Relaxed structures from a DFT study of an adlayer of CH on Co/Si-terminated CoSi(100)

They can include metastable forms and reference structures, such as a clean host or a free molecule. Learned potentials proposed many of the starting structures, and made any amorphous part.

A slab (C12Co48H12Si48), relaxed in rev-vdW-DF2 with the first 48 atoms held:
120
Lattice="12.4992 0 0 -3.1248 9.3744 0 0 0 22.5" pbc="T T F"
Co 0 2.219 6
Co 6.25 2.219 6
Co 3.125 5.344 6
Co 9.374 5.344 6
Co 0 8.469 6
Co 6.25 8.469 6
Si 0.983 0 6.055
Si 7.232 0 6.055
Si 4.107 3.125 6.055
Si 10.357 3.125 6.055
Si 0.983 6.25 6.055
Si 7.232 6.25 6.055
Si 4.687 0.58 6.874
Si 10.937 0.58 6.874
Co 2.468 1.562 6.929
Co 8.718 1.562 6.929
Si 1.562 3.704 6.874
Si 7.812 3.704 6.874
Co -0.657 4.687 6.929
Co 5.593 4.687 6.929
Si -1.562 6.829 6.874
Si 4.687 6.829 6.874
Co 2.468 7.812 6.929
Co 8.718 7.812 6.929
Co 4.687 2.468 8.21
Co 10.937 2.468 8.21
Co 1.562 5.593 8.21
Co 7.812 5.593 8.21
Co -1.562 8.718 8.21
Co 4.687 8.718 8.21
Si 0.58 1.562 8.264
Si 6.829 1.562 8.264
Si 3.704 4.687 8.264
Si 9.954 4.687 8.264
Si 0.58 7.812 8.264
Si 6.829 7.812 8.264
Co 5.344 0 9.139
Co 11.594 0 9.139
Si 3.125 0.983 9.084
Si 9.374 0.983 9.084
Co 2.219 3.125 9.139
Co 8.469 3.125 9.139
Si 0 4.107 9.084
Si 6.25 4.107 9.084
Co -0.906 6.25 9.139
Co 5.344 6.25 9.139
Si 3.125 7.232 9.084
Si 9.374 7.232 9.084
Co -0.035 2.214 10.413
Co 6.238 2.23 10.429
Co 3.09 5.339 10.413
Co 9.363 5.354 10.429
Co -0.012 8.479 10.429
Co 6.215 8.464 10.413
Si 0.974 0.003 10.529
Si 4.099 3.128 10.529
Si 7.224 6.253 10.529
Si 10.329 3.122 10.555
Si 0.954 6.247 10.555
Si 4.079 9.372 10.555
Si 4.685 0.673 11.246
Si 7.809 3.798 11.246
Si -1.565 6.923 11.246
Si 10.893 0.564 11.271
Co 2.505 1.541 11.302
Co 8.703 1.561 11.339
Si 1.519 3.689 11.271
Co -0.671 4.686 11.339
Co 5.63 4.666 11.302
Si 4.644 6.813 11.271
Co 2.454 7.81 11.339
Co 8.755 7.791 11.302
Si 0.544 1.633 12.681
Si 6.881 1.9 12.748
Si 3.669 4.758 12.681
Si 10.006 5.025 12.749
Si 6.793 7.883 12.681
Si 0.631 8.149 12.749
Co 10.963 2.336 12.807
Co 1.589 5.461 12.807
Co 4.714 8.586 12.807
Co 4.768 2.683 12.887
Co 7.893 5.808 12.888
Co -1.482 8.933 12.888
Co 5.496 0.211 13.324
Co 8.621 3.336 13.324
Co -0.754 6.461 13.324
Co 2.157 3.083 13.38
Co 5.282 6.208 13.38
Co 8.406 9.333 13.38
Si 9.03 1.01 13.601
Si -0.344 4.135 13.601
Si 2.78 7.26 13.601
Si 3.231 1.044 13.656
Si 6.355 4.169 13.656
Si 9.48 7.294 13.656
C 7.282 0.587 14.151
C 1.51 1.264 14.239
C 10.407 3.712 14.151
C 4.635 4.388 14.239
C 1.032 6.837 14.151
C 7.759 7.513 14.239
C 10.611 1.135 14.442
C 1.237 4.26 14.441
C 4.362 7.384 14.442
C 4.729 1.487 14.497
C 7.853 4.612 14.497
C -1.521 7.737 14.498
H 7.139 0.52 15.237
H 1.086 1.14 15.24
H 10.263 3.645 15.237
H 4.21 4.263 15.24
H 0.889 6.769 15.237
H 7.335 7.388 15.24
H 5.129 1.868 15.439
H 8.252 4.993 15.44
H -1.121 8.118 15.44
H 10.871 1.453 15.458
H 1.497 4.579 15.457
H 4.622 7.703 15.458

A slab (C12Co48H12Si48), relaxed in rev-vdW-DF2 with the first 48 atoms held:
120
Lattice="12.4992 0 0 -3.1248 9.3744 0 0 0 22.5" pbc="T T F"
Co 0 2.219 6
Co 6.25 2.219 6
Co 3.125 5.344 6
Co 9.374 5.344 6
Co 0 8.469 6
Co 6.25 8.469 6
Si 0.983 0 6.055
Si 7.232 0 6.055
Si 4.107 3.125 6.055
Si 10.357 3.125 6.055
Si 0.983 6.25 6.055
Si 7.232 6.25 6.055
Si 4.687 0.58 6.874
Si 10.937 0.58 6.874
Co 2.468 1.562 6.929
Co 8.718 1.562 6.929
Si 1.562 3.704 6.874
Si 7.812 3.704 6.874
Co -0.657 4.687 6.929
Co 5.593 4.687 6.929
Si -1.562 6.829 6.874
Si 4.687 6.829 6.874
Co 2.468 7.812 6.929
Co 8.718 7.812 6.929
Co 4.687 2.468 8.21
Co 10.937 2.468 8.21
Co 1.562 5.593 8.21
Co 7.812 5.593 8.21
Co -1.562 8.718 8.21
Co 4.687 8.718 8.21
Si 0.58 1.562 8.264
Si 6.829 1.562 8.264
Si 3.704 4.687 8.264
Si 9.954 4.687 8.264
Si 0.58 7.812 8.264
Si 6.829 7.812 8.264
Co 5.344 0 9.139
Co 11.594 0 9.139
Si 3.125 0.983 9.084
Si 9.374 0.983 9.084
Co 2.219 3.125 9.139
Co 8.469 3.125 9.139
Si 0 4.107 9.084
Si 6.25 4.107 9.084
Co -0.906 6.25 9.139
Co 5.344 6.25 9.139
Si 3.125 7.232 9.084
Si 9.374 7.232 9.084
Co 0.012 2.21 10.448
Co 6.259 2.202 10.43
Co 3.135 5.336 10.418
Co 0.021 8.444 10.449
Co 6.271 8.478 10.415
Si 1.008 0.007 10.467
Si 7.251 0.02 10.453
Si 4.131 3.137 10.462
Si 10.361 3.145 10.473
Co 9.372 5.325 10.458
Si 7.242 6.243 10.465
Si 1.002 6.254 10.479
Si 4.645 0.584 11.308
Si 10.898 0.606 11.293
Co 2.472 1.605 11.321
Co 8.721 1.601 11.332
Si 1.535 3.724 11.306
Si 7.736 3.728 11.304
Co -0.664 4.726 11.318
Co 5.565 4.732 11.303
Si -1.609 6.824 11.333
Si 4.663 6.822 11.278
Co 2.49 7.846 11.317
Co 8.75 7.849 11.298
Co 4.824 2.461 12.607
Co 11.049 2.504 12.623
Co 1.784 5.59 12.61
Co 7.778 5.594 12.636
Co -1.43 8.707 12.623
Co 4.843 8.681 12.562
Si 6.854 7.694 12.67
Si 0.575 1.466 12.801
Si 6.826 1.454 12.782
Si 3.834 4.587 12.845
Si 0.58 7.668 12.823
Si 9.874 4.621 12.858
Co 11.242 0.058 13.514
Si 3.096 1.373 13.53
Co 8.124 3.148 13.508
Si -0.034 4.532 13.506
Si 3.154 7.609 13.498
Si 9.288 7.634 13.545
Si 9.338 1.353 13.562
Co 1.884 3.16 13.55
Co 5.312 6.22 13.589
Co -1.323 6.278 13.631
Co 1.869 9.37 13.558
C 6.274 8.982 14.025
C 3.707 9.343 14.033
C 0.012 2.833 14.071
C 6.216 2.798 14.052
C 3.71 3.088 14.08
C 9.92 3.092 14.117
C 3.359 5.947 14.099
C 9.238 5.956 14.135
C 0.573 6.216 14.066
C 0.006 9.047 14.085
C -2.575 9.358 14.073
Si 6.646 4.576 14.306
H 7.25 0.214 15.017
H 6.017 2.235 14.973
H 6.061 8.522 14.992
H 0.952 0.249 15.058
H -0.228 2.417 15.052
H 4.1 3.353 15.072
H 10.34 3.356 15.094
H 3.067 5.589 15.09
H 9.056 5.58 15.145
H 0.984 6.445 15.058
H -0.238 8.633 15.067
C 5.742 5.737 15.305
H 5.177 5.727 16.246
